Relaxed structures: R-3m RbTmS2(0001) on I-42d CuAlSe2(101)

8 cells of RbTmS2(0001) on 3 of CuAlSe2(101), with [1-100] along [11-1]; the film is strained by −1.8% and −4.3% in the plane and +2.0% along its normal. The learned potential PET-MAD placed the film on the substrate, for up to three pairs of terminations. DFT then relaxed up to 6 Å on each side of the interface, with the rest of the substrate held and the rest of the film rigid, and the same atoms of each slab alone.

The interface (30 Al, 30 Cu, 24 Rb, 48 S, 60 Se and 24 Tm atoms), relaxed in r2SCAN+rVV10:
216
Lattice="-2.7877 6.1718 0 -13.9382 -6.1718 0 0 0 64" pbc="T T F"
Se -12.922 1.656 7.357
Se -7.347 1.656 7.357
Se -1.771 1.656 7.357
Cu -14.055 -5.812 8.142
Cu -11.267 0.36 8.142
Cu -5.692 0.36 8.142
Cu -14.28 -3.264 8.694
Cu -8.704 -3.264 8.694
Cu -5.917 2.908 8.694
Se -15.204 -0.958 8.983
Se -9.628 -0.958 8.983
Se -4.053 -0.958 8.983
Al -13.839 1.017 9.435
Al -8.264 1.017 9.435
Al -2.689 1.017 9.435
Se -12.479 -3.329 10.196
Se -9.691 2.843 10.196
Se -4.116 2.843 10.196
Al -11.144 -1.414 10.789
Al -5.569 -1.414 10.789
Al -2.781 4.758 10.789
Se -12.547 0.419 11.406
Se -6.972 0.419 11.406
Se -1.397 0.419 11.406
Cu -13.939 -3.895 12.024
Cu -11.151 2.277 12.024
Cu -5.576 2.277 12.024
Se -15.344 -2.043 12.653
Se -9.768 -2.044 12.653
Se -6.98 4.128 12.653
Cu -13.938 -0.186 13.275
Cu -8.363 -0.186 13.275
Cu -2.788 -0.186 13.275
Se -12.544 -4.495 13.907
Se -9.757 1.677 13.907
Se -4.181 1.677 13.907
Al -11.151 -2.642 14.519
Al -8.363 3.53 14.519
Al -2.788 3.53 14.519
Se -12.533 -0.784 15.14
Se -6.958 -0.784 15.14
Se -4.17 5.387 15.14
Al -13.938 -5.098 15.762
Al -11.151 1.073 15.762
Al -5.575 1.073 15.762
Se -9.757 -3.246 16.374
Se -6.969 2.926 16.374
Se -1.394 2.926 16.374
Cu -13.938 -1.383 17.006
Cu -8.363 -1.383 17.006
Cu -5.575 4.789 17.006
Se -15.344 0.475 17.628
Se -9.768 0.475 17.628
Se -4.193 0.475 17.628
Cu -11.151 -3.839 18.249
Cu -8.363 2.333 18.249
Cu -2.788 2.333 18.249
Se -12.544 -1.976 18.881
Se -6.969 -1.976 18.881
Se -4.181 4.195 18.881
Al -11.151 -0.124 19.493
Al -5.575 -0.124 19.493
Al -2.788 6.048 19.493
Se -12.533 1.734 20.115
Se -6.958 1.734 20.115
Se -1.382 1.734 20.115
Al -13.938 -2.58 20.736
Al -8.363 -2.58 20.736
Al -5.575 3.592 20.736
Se -15.332 -0.728 21.348
Se -9.757 -0.728 21.348
Se -4.181 -0.728 21.348
Cu -13.938 1.135 21.98
Cu -8.363 1.135 21.98
Cu -2.788 1.135 21.98
Se -12.556 -3.179 22.602
Se -9.768 2.993 22.602
Se -4.193 2.993 22.602
Cu -11.151 -1.321 23.224
Cu -5.575 -1.321 23.224
Cu -2.788 4.851 23.224
Se -12.544 0.542 23.855
Se -6.969 0.542 23.855
Se -1.394 0.542 23.855
Al -13.938 -3.777 24.467
Al -11.151 2.394 24.467
Al -5.575 2.394 24.467
Se -15.321 -1.92 25.089
Se -9.745 -1.92 25.089
Se -6.958 4.252 25.089
Al -13.938 -0.062 25.711
Al -8.363 -0.062 25.711
Al -2.788 -0.062 25.711
Se -12.503 -4.357 26.294
Se -9.731 1.804 26.296
Se -4.145 1.81 26.294
Cu -11.205 -2.481 27.131
Cu -8.414 3.678 27.089
Cu -2.82 3.673 27.096
Se -12.527 -0.511 27.611
Se -6.957 -0.535 27.591
Se -1.35 -0.521 27.575
Cu -5.311 1.222 28.319
Cu -10.897 1.285 28.341
Cu -13.644 -4.892 28.35
Se -6.802 3.066 28.732
Se -15.145 -3.069 28.757
Se -9.598 -3.06 28.8
Al -2.771 -1.137 29.427
Al -13.882 -1.125 29.538
Al -8.34 -1.1 29.509
Al -8.979 2.736 29.639
Al -11.783 -3.431 29.706
Al -3.352 2.647 29.659
Se -4.177 0.539 30.309
Se -9.758 0.603 30.335
Se -15.32 0.57 30.354
Se -4.158 4.252 31.125
Se -6.84 -1.792 31.163
Se -12.507 -1.87 31.277
Rb -13.376 0.92 33.768
Rb -9.864 2.281 33.819
Rb -6.492 4.069 33.772
Rb -2.895 5.71 33.838
S -11.53 -3.214 35.991
S -8.037 -1.684 35.969
S -14.656 -0.878 36.008
S -4.561 -0.104 36.003
S -11.191 0.624 36.011
S -1.081 1.453 36.026
S -7.685 2.191 35.999
S -4.216 3.767 35.98
Tm -12.807 -5.003 37.498
Tm -9.319 -3.475 37.474
Tm -5.84 -1.925 37.472
Tm -12.451 -1.19 37.474
Tm -2.361 -0.37 37.485
Tm -8.955 0.349 37.456
Tm -5.474 1.923 37.456
Tm -2.009 3.472 37.465
S -13.741 -2.968 39.007
S -10.241 -1.439 38.994
S -6.761 0.114 38.989
S -13.375 0.871 39.002
S -3.285 1.671 39.001
S -9.889 2.405 38.986
S -6.413 3.963 38.996
S -2.931 5.511 39.005
Rb -11.52 -3.265 41.359
Rb -8.035 -1.722 41.359
Rb -14.656 -0.951 41.359
Rb -4.551 -0.179 41.359
Rb -11.171 0.592 41.359
Rb -1.066 1.364 41.359
Rb -7.687 2.135 41.359
Rb -4.202 3.678 41.359
S -12.799 -5.055 43.729
S -9.314 -3.512 43.729
S -5.83 -1.969 43.729
S -12.45 -1.198 43.729
S -2.345 -0.426 43.729
S -8.966 0.345 43.729
S -5.481 1.888 43.729
S -1.997 3.431 43.729
Tm -13.727 -3.008 45.237
Tm -10.243 -1.465 45.237
Tm -6.758 0.078 45.237
Tm -13.379 0.849 45.237
Tm -3.274 1.621 45.237
Tm -9.895 2.392 45.237
Tm -6.41 3.935 45.237
Tm -2.925 5.478 45.237
S -11.519 -3.276 46.745
S -8.034 -1.733 46.745
S -14.655 -0.961 46.745
S -4.549 -0.19 46.745
S -11.17 0.581 46.745
S -1.065 1.353 46.745
S -7.685 2.124 46.745
S -4.201 3.667 46.745
Rb -12.797 -5.065 49.114
Rb -9.313 -3.522 49.114
Rb -5.828 -1.979 49.114
Rb -12.449 -1.208 49.114
Rb -2.344 -0.436 49.114
Rb -8.964 0.335 49.114
Rb -5.48 1.878 49.114
Rb -1.995 3.421 49.114
S -13.718 -3.038 51.45
S -10.234 -1.495 51.45
S -6.749 0.048 51.45
S -13.379 0.836 51.456
S -3.264 1.591 51.45
S -9.894 2.379 51.456
S -6.41 3.922 51.456
S -2.925 5.465 51.456
Tm -11.518 -3.284 53.021
Tm -8.034 -1.741 53.021
Tm -14.644 -0.997 53.002
Tm -4.549 -0.198 53.021
Tm -11.159 0.546 53.002
Tm -1.065 1.345 53.021
Tm -7.675 2.089 53.002
Tm -4.19 3.632 53.002
S -12.441 -1.267 54.549
S -8.956 0.276 54.549
S -5.472 1.819 54.549
S -1.987 3.362 54.549
S -12.791 -5.111 54.555
S -9.307 -3.568 54.555
S -5.822 -2.025 54.555
S -2.337 -0.482 54.555
Rb -13.359 0.759 56.652
Rb -9.875 2.302 56.652
Rb -6.39 3.845 56.652
Rb -2.906 5.388 56.652

The strained slab of R-3m RbTmS2(0001) alone (24 Rb, 48 S and 24 Tm atoms), relaxed in r2SCAN+rVV10:
96
Lattice="-2.7877 6.1718 0 -13.9382 -6.1718 0 0 0 35.84" pbc="T T F"
Rb -13.39 0.946 6.623
Rb -9.905 2.489 6.623
Rb -6.421 4.032 6.623
Rb -2.936 5.575 6.623
S -11.529 -3.194 8.669
S -8.045 -1.651 8.669
S -14.658 -0.897 8.67
S -4.56 -0.109 8.669
S -11.173 0.646 8.67
S -1.075 1.434 8.669
S -7.688 2.189 8.67
S -4.204 3.732 8.67
Tm -12.809 -5.001 10.177
Tm -9.324 -3.458 10.177
Tm -5.839 -1.915 10.177
Tm -12.445 -1.178 10.163
Tm -2.355 -0.372 10.177
Tm -8.96 0.364 10.163
Tm -5.476 1.907 10.163
Tm -1.991 3.45 10.163
S -13.732 -2.968 11.674
S -10.248 -1.425 11.674
S -6.763 0.118 11.674
S -13.377 0.875 11.667
S -3.278 1.661 11.674
S -9.892 2.418 11.667
S -6.408 3.961 11.667
S -2.923 5.504 11.667
Rb -11.518 -3.259 14.044
Rb -8.034 -1.716 14.044
Rb -14.655 -0.945 14.044
Rb -4.549 -0.173 14.044
Rb -11.17 0.598 14.044
Rb -1.065 1.37 14.044
Rb -7.685 2.141 14.044
Rb -4.201 3.684 14.044
S -12.797 -5.049 16.414
S -9.313 -3.506 16.414
S -5.828 -1.963 16.414
S -12.449 -1.192 16.414
S -2.344 -0.42 16.414
S -8.964 0.351 16.414
S -5.48 1.894 16.414
S -1.995 3.437 16.414
Tm -13.726 -3.002 17.922
Tm -10.242 -1.459 17.922
Tm -6.757 0.084 17.922
Tm -13.378 0.856 17.922
Tm -3.272 1.627 17.922
Tm -9.893 2.398 17.922
Tm -6.409 3.941 17.922
Tm -2.924 5.484 17.922
S -11.517 -3.27 19.43
S -8.033 -1.727 19.43
S -14.653 -0.955 19.43
S -4.548 -0.184 19.43
S -11.169 0.588 19.43
S -1.064 1.359 19.43
S -7.684 2.13 19.43
S -4.2 3.673 19.43
Rb -12.796 -5.059 21.799
Rb -9.312 -3.516 21.799
Rb -5.827 -1.973 21.799
Rb -12.448 -1.202 21.799
Rb -2.342 -0.43 21.799
Rb -8.963 0.341 21.799
Rb -5.478 1.884 21.799
Rb -1.994 3.427 21.799
S -13.717 -3.032 24.135
S -10.232 -1.489 24.135
S -6.748 0.054 24.135
S -13.377 0.842 24.141
S -3.263 1.597 24.135
S -9.893 2.385 24.141
S -6.408 3.928 24.141
S -2.924 5.471 24.141
Tm -11.517 -3.277 25.705
Tm -8.032 -1.735 25.705
Tm -14.643 -0.991 25.687
Tm -4.548 -0.192 25.705
Tm -11.158 0.552 25.687
Tm -1.063 1.351 25.705
Tm -7.674 2.095 25.687
Tm -4.189 3.638 25.687
S -12.79 -5.104 27.24
S -9.305 -3.561 27.24
S -5.821 -2.019 27.24
S -12.44 -1.261 27.233
S -2.336 -0.476 27.24
S -8.955 0.282 27.233
S -5.47 1.825 27.233
S -1.986 3.368 27.233
Rb -13.358 0.765 29.336
Rb -9.873 2.308 29.336
Rb -6.389 3.851 29.336
Rb -2.904 5.394 29.336

The interface (30 Al, 30 Cu, 24 Rb, 48 S, 60 Se and 24 Tm atoms), relaxed in r2SCAN+rVV10:
216
Lattice="-2.7877 6.1718 0 -13.9382 -6.1718 0 0 0 64" pbc="T T F"
Se -15.317 -0.845 7.425
Se -9.741 -0.845 7.425
Se -4.166 -0.845 7.425
Se -12.588 -3.244 8.386
Se -9.8 2.928 8.386
Se -4.225 2.928 8.386
Al -14.384 0.839 8.672
Al -8.809 0.839 8.672
Al -3.233 0.839 8.672
Al -11.143 -1.52 9.173
Al -5.568 -1.52 9.173
Al -2.78 4.652 9.173
Se -12.444 0.416 9.928
Se -6.868 0.416 9.928
Se -1.293 0.416 9.928
Cu -13.763 -3.869 10.367
Cu -10.975 2.303 10.367
Cu -5.4 2.303 10.367
Se -15.343 -2.104 11.081
Se -9.768 -2.104 11.081
Se -6.98 4.068 11.081
Cu -13.98 -0.21 11.657
Cu -8.405 -0.21 11.657
Cu -2.83 -0.21 11.657
Se -12.535 -4.495 12.353
Se -9.747 1.677 12.353
Se -4.172 1.677 12.353
Al -11.151 -2.642 12.949
Al -8.363 3.53 12.949
Al -2.788 3.53 12.949
Se -12.533 -0.784 13.571
Se -6.958 -0.784 13.571
Se -4.17 5.387 13.571
Al -13.938 -5.098 14.193
Al -11.151 1.073 14.193
Al -5.575 1.073 14.193
Se -9.757 -3.246 14.805
Se -6.969 2.926 14.805
Se -1.394 2.926 14.805
Cu -13.938 -1.383 15.436
Cu -8.363 -1.383 15.436
Cu -5.575 4.789 15.436
Se -15.344 0.475 16.058
Se -9.768 0.475 16.058
Se -4.193 0.475 16.058
Cu -11.151 -3.839 16.68
Cu -8.363 2.333 16.68
Cu -2.788 2.333 16.68
Se -12.544 -1.976 17.312
Se -6.969 -1.976 17.312
Se -4.181 4.195 17.312
Al -11.151 -0.124 17.924
Al -5.575 -0.124 17.924
Al -2.788 6.048 17.924
Se -12.533 1.734 18.545
Se -6.958 1.734 18.545
Se -1.382 1.734 18.545
Al -13.938 -2.58 19.167
Al -8.363 -2.58 19.167
Al -5.575 3.592 19.167
Se -15.332 -0.728 19.779
Se -9.757 -0.728 19.779
Se -4.181 -0.728 19.779
Cu -13.938 1.135 20.411
Cu -8.363 1.135 20.411
Cu -2.788 1.135 20.411
Se -12.556 -3.179 21.032
Se -9.768 2.993 21.032
Se -4.193 2.993 21.032
Cu -11.151 -1.321 21.654
Cu -5.575 -1.321 21.654
Cu -2.788 4.851 21.654
Se -12.544 0.542 22.286
Se -6.969 0.542 22.286
Se -1.394 0.542 22.286
Al -13.938 -3.777 22.898
Al -11.151 2.394 22.898
Al -5.575 2.394 22.898
Se -15.321 -1.92 23.52
Se -9.745 -1.92 23.52
Se -6.958 4.252 23.52
Al -13.938 -0.062 24.141
Al -8.363 -0.062 24.141
Al -2.788 -0.062 24.141
Se -12.544 -4.381 24.753
Se -9.757 1.791 24.753
Se -4.181 1.791 24.753
Cu -11.151 -2.518 25.385
Cu -8.363 3.654 25.385
Cu -2.788 3.654 25.385
Se -12.556 -0.66 26.006
Se -6.98 -0.66 26.006
Se -4.193 5.511 26.006
Cu -13.918 -4.998 26.643
Cu -11.165 1.206 26.629
Cu -5.605 1.206 26.606
Se -15.31 -3.124 27.231
Se -9.761 -3.103 27.276
Se -6.994 3.055 27.264
Al -5.592 4.898 27.849
Al -13.905 -1.289 27.875
Al -8.373 -1.249 27.865
Se -4.179 0.616 28.442
Se -15.21 0.641 28.455
Se -9.723 0.654 28.481
Al -2.747 2.437 29.111
Al -8.315 2.489 29.212
Al -11.011 -3.723 29.264
Se -4.05 4.412 29.647
Se -12.406 -1.758 29.721
Se -6.884 -1.71 29.716
Cu -0.289 0.479 29.882
Cu -11.496 0.579 29.994
Cu -5.96 0.621 29.965
Cu -14.034 -3.169 30.441
Cu -8.445 -3.08 30.649
Cu -5.657 3.151 30.607
Se -1.808 1.71 31.139
Se -7.381 1.914 31.307
Se -10.135 -4.369 31.377
Rb -11.146 -1.598 33.794
Rb -7.54 -0.417 33.783
Rb -4.199 1.479 33.802
Rb -14.586 -3.03 33.923
S -5.413 -0.4 35.94
S -12.074 0.391 35.948
S -1.952 1.186 35.947
S -8.562 1.893 35.873
S -5.083 3.494 35.943
S -12.392 -3.452 35.974
S -8.936 -1.965 35.951
S -15.555 -1.107 36.001
Tm -13.687 -5.269 37.446
Tm -10.191 -3.763 37.443
Tm -6.692 -2.243 37.397
Tm -3.213 -0.66 37.42
Tm -9.845 0.121 37.413
Tm -6.372 1.664 37.406
Tm -13.337 -1.399 37.471
Tm -2.895 3.229 37.453
S -7.627 -0.178 38.913
S -4.163 1.382 38.938
S -10.76 2.154 38.936
S -7.292 3.696 38.925
S -14.615 -3.231 38.965
S -11.11 -1.697 38.952
S -14.268 0.634 38.971
S -3.819 5.265 38.961
Rb -12.397 -3.527 41.31
Rb -8.913 -1.984 41.31
Rb -15.534 -1.213 41.31
Rb -5.428 -0.441 41.31
Rb -12.049 0.33 41.31
Rb -1.944 1.101 41.31
Rb -8.564 1.873 41.31
Rb -5.08 3.416 41.31
S -13.677 -5.317 43.68
S -10.192 -3.774 43.68
S -6.707 -2.231 43.68
S -13.328 -1.46 43.68
S -3.223 -0.688 43.68
S -9.843 0.083 43.68
S -6.359 1.626 43.68
S -2.874 3.169 43.68
Tm -14.605 -3.27 45.188
Tm -11.121 -1.727 45.188
Tm -7.636 -0.184 45.188
Tm -14.257 0.587 45.188
Tm -4.152 1.359 45.188
Tm -10.772 2.13 45.188
Tm -7.288 3.673 45.188
Tm -3.803 5.216 45.188
S -12.396 -3.538 46.696
S -8.912 -1.995 46.696
S -15.532 -1.224 46.696
S -5.427 -0.452 46.696
S -12.048 0.319 46.696
S -1.943 1.091 46.696
S -8.563 1.862 46.696
S -5.079 3.405 46.696
Rb -13.675 -5.327 49.065
Rb -10.19 -3.785 49.065
Rb -6.706 -2.242 49.065
Rb -13.327 -1.47 49.065
Rb -3.221 -0.699 49.065
Rb -9.842 0.073 49.065
Rb -6.357 1.616 49.065
Rb -2.873 3.159 49.065
S -14.605 -3.283 51.407
S -11.12 -1.74 51.407
S -7.636 -0.197 51.407
S -14.247 0.558 51.401
S -4.151 1.345 51.407
S -10.763 2.1 51.401
S -7.278 3.643 51.401
S -3.794 5.186 51.401
Tm -12.386 -3.574 52.953
Tm -8.901 -2.031 52.953
Tm -15.532 -1.231 52.972
Tm -5.417 -0.488 52.953
Tm -12.047 0.312 52.972
Tm -1.932 1.055 52.953
Tm -8.563 1.854 52.972
Tm -5.078 3.397 52.972
S -13.667 -5.387 54.5
S -10.182 -3.844 54.5
S -6.698 -2.301 54.5
S -13.32 -1.515 54.507
S -3.213 -0.758 54.5
S -9.836 0.028 54.507
S -6.351 1.571 54.507
S -2.867 3.113 54.507
Rb -14.585 -3.361 56.603
Rb -11.101 -1.818 56.603
Rb -7.616 -0.275 56.603
Rb -4.132 1.268 56.603
